Ta2Pd2GeSi (Pmc21)

This crystal was derived from Ta2Ni2GeSi (Pmc21; itself a constructed crystal) by replacing Ni by Pd.

How was it computed?
r2SCAN: meta-GGA DFT (our DFT code), gave the structure
HSE06: hybrid DFT (our DFT code), relaxed for itself
PBEsol: plane-wave DFT (our DFT code), relaxed for itself
MACE-MPA-0: machine-learned potential, relaxed for itself

Computing times, on virtual CPUs of a shared AMD EPYC server
Method | k-points | One run
r2SCAN (our DFT code) | 8×4×5 | 2 min on 1 CPU
PBEsol (our DFT code) | 8×4×5 | 87 s on 1 CPU
r2SCAN+rVV10 (our DFT code) | 8×4×5 | 87 s on 1 CPU
HSE06 (our DFT code) | 8×4×5 | 1.8 min on 6 CPUs
MACE-MPA-0 | n/a | under 1 s on 1 CPU
One run is the wall time to compute the 12-atom cell from scratch, at fixed geometry with those k-points, plus any analysis of its bands, orbitals and charges, which differs between methods.

HSE06 tends to make a metal's bands too wide and its moments too large, so a GGA is often nearer to measurement. The density of states is a broadened average over interpolated bands, and can be 20% or more from the value at the Fermi level itself.

Where are the atoms?
data_Ta2Pd2GeSi
_symmetry_space_group_name_H-M 'Pmc21'
_symmetry_Int_Tables_number 26
_cell_length_a 3.739
_cell_length_b 7.568
_cell_length_c 6.505
_cell_angle_alpha 90
_cell_angle_beta 90
_cell_angle_gamma 90
loop_
_atom_site_label
_atom_site_fract_x
_atom_site_fract_y
_atom_site_fract_z
Si1 0.5 0.1181 0.7152
Pd1 0 0.6955 0.1349
Pd2 0.5 0.1762 0.3386
Ge1 0 0.3864 0.2561
Ta1 0 0.0905 0.0124
Ta2 0.5 0.5953 0.457

What is known of its stability?
At 0 K, MACE-MPA-0 finds no imaginary vibration in a supercell of 48 atoms.

What does the calculation predict?
Property | r2SCAN | HSE06 | PBEsol | MACE-MPA-0
Formation energy (eV/atom) | −0.518 | −0.642 | −0.573 | −0.517
Volume per atom (Å³) | 15.34 | 15.28 | 15.12 | 15.30
Bulk modulus (GPa) | n/a | n/a | n/a | 206
Density of states within 0.4 eV of E_F (states/eV per atom) | 0.49 | 0.40 | 0.53 | n/a

It has no band gap in r2SCAN, and the states at the Fermi level are mainly Ta d and Pd d. It has none in HSE06 either. VdW-DF2 in the program VASP disagrees on the formation energy, giving −0.217 eV/atom.